Relaxed surfaces of CeZr2N4 (Cmcm)

Miller indices refer to the conventional cell with roughly a = 3.2 Å, b = 10.7 Å, c = 10.7 Å. A slab's termination, or an adsorbate's site, needn't be the most stable one. Unless it was free, the lattice is the bulk crystal's, which may come from another functional.

A (130) slab (10 Ce, 40 N and 20 Zr atoms), relaxed in r2SCAN:
70
Lattice="7.2278 0 0 0 10.6494 0 0 0 27.0188" pbc="T T F"
N 4.175 7.987 7.791
Ce 2.079 7.987 8.03
N 7.104 6.522 8.43
N 7.104 9.452 8.43
Zr 4.951 6.109 8.593
Zr 4.951 9.865 8.593
N 2.776 5.478 8.811
N 2.776 10.496 8.811
Zr 0.698 0.614 9.049
Zr 0.698 4.71 9.049
N 5.682 1.179 9.238
N 5.682 4.146 9.238
Ce 3.899 2.662 9.328
N 1.591 2.662 9.431
N 2.093 7.987 10.243
Ce 7.037 7.987 10.284
N 4.949 6.552 10.623
N 4.949 9.422 10.623
Zr 2.817 6.054 10.891
Zr 2.817 9.92 10.891
N 0.69 0.072 11.078
N 0.69 5.253 11.078
Zr 5.725 0.747 11.361
Zr 5.725 4.577 11.361
N 3.622 1.242 11.597
N 3.622 4.082 11.597
Ce 1.585 2.662 11.786
N 6.537 2.662 12.014
N 7.096 7.987 12.595
Ce 4.851 7.987 12.758
N 2.775 6.544 13.071
N 2.775 9.43 13.071
Zr 0.647 6.056 13.285
Zr 0.647 9.918 13.285
N 5.72 0 13.509
N 5.72 5.325 13.509
Zr 3.565 0.731 13.734
Zr 3.565 4.593 13.734
N 1.437 1.22 13.948
N 1.437 4.105 13.948
Ce 6.589 2.662 14.261
N 4.343 2.662 14.424
N 4.902 7.987 15.005
Ce 2.627 7.987 15.233
N 0.59 6.567 15.422
N 0.59 9.407 15.422
Zr 5.715 6.072 15.658
Zr 5.715 9.902 15.658
N 3.522 5.397 15.941
N 3.522 10.577 15.941
Zr 1.395 0.73 16.128
Zr 1.395 4.595 16.128
N 6.491 1.227 16.396
N 6.491 4.098 16.396
Ce 4.402 2.662 16.735
N 2.119 2.662 16.776
N 2.621 7.987 17.588
Ce 0.313 7.987 17.691
N 5.758 6.504 17.781
N 5.758 9.471 17.781
Zr 3.514 5.939 17.97
Zr 3.514 10.035 17.97
N 1.436 0.153 18.208
N 1.436 5.172 18.208
Zr 6.488 0.784 18.426
Zr 6.488 4.54 18.426
N 4.336 1.197 18.589
N 4.336 4.128 18.589
Ce 2.133 2.662 18.989
N 0.037 2.662 19.228

A (001) slab (4 Ce, 16 N and 8 Zr atoms), relaxed in r2SCAN:
28
Lattice="3.244 0 0 0 10.6889 0 0 0 26.2294" pbc="T T F"
N 1.622 10.441 7.826
Ce 0 1.076 8.028
N 1.622 2.618 9.1
N 0 7.861 9.325
Zr 1.622 9.089 9.539
Zr 0 3.907 9.951
N 0 0.117 10.328
N 1.622 5.256 10.611
Zr 0 6.825 11.116
Zr 1.622 1.304 11.167
N 0 2.85 11.651
N 1.622 8.22 11.673
N 1.622 0.406 13.035
Ce 1.622 4.165 13.13
Ce 0 9.509 13.099
N 0 5.75 13.194
N 0 2.875 14.556
N 1.622 8.195 14.579
Zr 1.622 1.481 15.113
Zr 0 6.648 15.063
N 0 10.6 15.619
N 1.622 5.461 15.901
Zr 1.622 9.251 16.278
Zr 0 3.745 16.69
N 1.622 2.517 16.905
N 0 7.962 17.13
Ce 1.622 6.421 18.201
N 0 5.096 18.403

A (131) slab (10 Ce, 40 N and 20 Zr atoms), relaxed in r2SCAN with the first 27 atoms held:
70
Lattice="7.2278 0 0 2.1839 10.9162 0 0 0 27.1595" pbc="T T F"
N 7.904 8.808 11.615
Zr 5.754 9.454 12.002
N 3.611 9.89 12.349
N 7.116 5.886 12.47
N 2.784 4.378 12.585
Ce 4.862 5.855 12.608
Zr 7.87 3.836 12.712
N 5.72 3.086 12.785
Zr 3.57 2.336 12.858
Ce 6.577 0.317 12.961
N 1.427 1.794 12.985
N 4.323 0.286 13.099
N 2.784 7.199 13.22
Zr 7.87 7.634 13.567
N 5.72 8.281 13.955
Zr 3.57 8.927 14.342
N 8.655 9.362 14.689
N 4.932 5.359 14.81
N 7.828 3.851 14.925
Ce 2.678 5.328 14.948
N 3.536 2.559 15.125
Zr 5.686 3.309 15.052
Zr 1.386 1.809 15.198
N 6.471 1.267 15.325
Ce 6.577 10.707 15.301
N 4.323 10.675 15.439
N 7.828 6.672 15.56
N 4.172 6.993 7.766
Ce 2.048 7.109 8.019
N 7.121 5.405 8.08
Ce 3.675 1.942 8.152
N 2.919 4.097 8.197
Zr 4.99 5.051 8.171
N 1.657 1.518 8.316
N 5.728 2.895 8.337
Zr 7.855 3.474 8.316
N 7.176 8.236 8.683
Zr 5.005 8.612 8.963
N 2.785 9.173 9.338
Zr 7.937 9.854 9.776
N 5.768 10.384 9.965
N 2.123 6.419 10.112
N 4.96 4.954 10.247
Ce 7.09 6.367 10.253
N 7.884 3.63 10.399
Zr 2.828 4.399 10.394
Ce 1.562 0.76 10.451
N 3.636 2.334 10.57
Zr 5.737 2.809 10.558
N 6.534 0.798 10.698
N 4.977 7.737 10.835
Zr 2.849 8.148 11.254
Zr 5.745 7.069 15.863
N 3.535 7.721 16.314
Zr 8.64 8.47 16.742
N 6.499 8.802 17.063
N 5.735 3.327 17.162
N 2.748 4.822 17.219
N 1.405 2.128 17.34
Zr 3.517 2.727 17.259
Zr 6.455 1.258 17.42
Ce 7.673 4.705 17.352
N 4.344 0.814 17.473
N 2.183 10.233 17.689
N 5.737 6.139 17.815
Ce 4.33 10.144 17.756
Zr 3.484 6.721 18.163
N 8.609 7.129 18.425
Zr 6.477 7.7 18.802
N 4.529 8.338 19.143

A (023) slab (16 Ce, 64 N and 32 Zr atoms), relaxed in r2SCAN:
112
Lattice="6.4879 0 0 1.622 19.2478 0 0 0 27.4079" pbc="T T F"
N 6.5 18.996 8.24
N 1.641 15.973 8.258
N 3.25 18.991 8.252
N 3.247 2.709 8.5
N 6.494 2.733 8.454
N 3.241 5.993 8.73
N 6.492 5.996 8.731
Zr 3.254 0.665 9.126
Zr 6.498 0.725 9.08
Ce 1.629 3.973 9.109
Ce 4.866 3.954 9.116
Zr 6.612 17.155 9.137
Zr 4.867 7.232 9.184
Zr 1.622 7.261 9.191
Zr 3.137 17.157 9.164
N 3.238 8.977 9.274
N 6.499 8.977 9.274
Ce 1.628 14.081 9.369
Zr 1.625 10.431 9.587
Zr 4.868 10.35 9.608
N 3.268 11.995 9.636
N 6.469 11.997 9.644
Ce 4.866 13.677 9.666
N 6.39 15.153 10.234
N 3.346 15.16 10.262
N 1.623 17.968 10.344
N 4.888 17.969 10.403
N 1.618 1.42 10.859
N 4.869 1.416 10.856
N 6.488 4.255 11.149
N 3.243 4.258 11.153
N 1.621 7.099 11.268
N 4.867 7.097 11.268
N 4.868 10.336 11.635
N 1.625 10.375 11.609
Zr 3.238 2.276 11.994
Zr 6.489 2.267 11.997
Zr 3.235 11.8 12.107
Zr 6.505 11.806 12.096
N 4.865 13.34 12.075
N 1.628 13.37 12.174
Ce 3.255 18.375 12.25
Ce 6.466 18.399 12.188
Zr 1.62 5.141 12.303
Zr 4.866 5.139 12.304
Ce 3.247 8.371 12.263
Ce 6.487 8.377 12.263
Zr 3.235 14.991 12.424
Zr 6.496 15.01 12.431
N 1.621 16.402 12.782
N 4.869 16.406 12.816
N 3.243 0.381 13.243
N 6.482 0.365 13.232
N 1.622 3.227 13.397
N 4.865 3.234 13.396
N 3.243 5.961 13.703
N 6.489 5.955 13.705
N 1.622 8.689 14.01
N 4.867 8.681 14.012
N 6.489 11.534 14.165
N 3.25 11.55 14.176
N 3.245 14.762 14.625
N 6.485 14.757 14.592
Zr 1.631 16.172 14.984
Zr 4.858 16.154 14.976
Ce 3.245 3.538 15.145
Ce 6.485 3.545 15.145
Zr 1.624 6.774 15.104
Zr 4.866 6.776 15.104
Ce 1.611 12.788 15.158
Ce 4.888 12.764 15.22
N 3.238 17.793 15.234
Zr 0.009 0.116 15.301
Zr 3.227 0.109 15.312
N 6.489 17.823 15.333
Zr 3.243 9.648 15.411
Zr 6.494 9.639 15.414
N 1.619 1.541 15.799
N 4.864 1.579 15.773
N 1.623 4.816 16.139
N 4.865 4.819 16.14
N 3.244 7.661 16.258
N 6.489 7.657 16.255
N 1.626 10.496 16.549
N 4.863 10.5 16.552
N 6.466 13.195 17.004
N 3.243 13.196 17.064
N 1.52 16.003 17.146
N 4.963 16.011 17.174
Ce 6.487 17.486 17.742
Zr 1.619 1.484 17.821
Zr 4.864 1.565 17.8
N 4.885 19.166 17.764
N 8.086 19.169 17.772
Ce 3.238 17.083 18.039
N 3.233 2.938 18.134
N 6.494 2.939 18.133
Zr 1.622 4.655 18.217
Zr 4.865 4.684 18.224
Zr 1.729 14.006 18.244
Ce 1.615 7.943 18.299
Ce 4.866 7.961 18.292
Zr 3.234 11.19 18.328
Zr 6.477 11.251 18.282
Zr 4.742 14.008 18.271
N 3.239 5.919 18.676
N 6.491 5.922 18.678
N 6.485 9.206 18.908
N 3.238 9.182 18.954
N 3.225 15.19 19.149
N 1.615 12.173 19.155
N 4.854 12.167 19.168
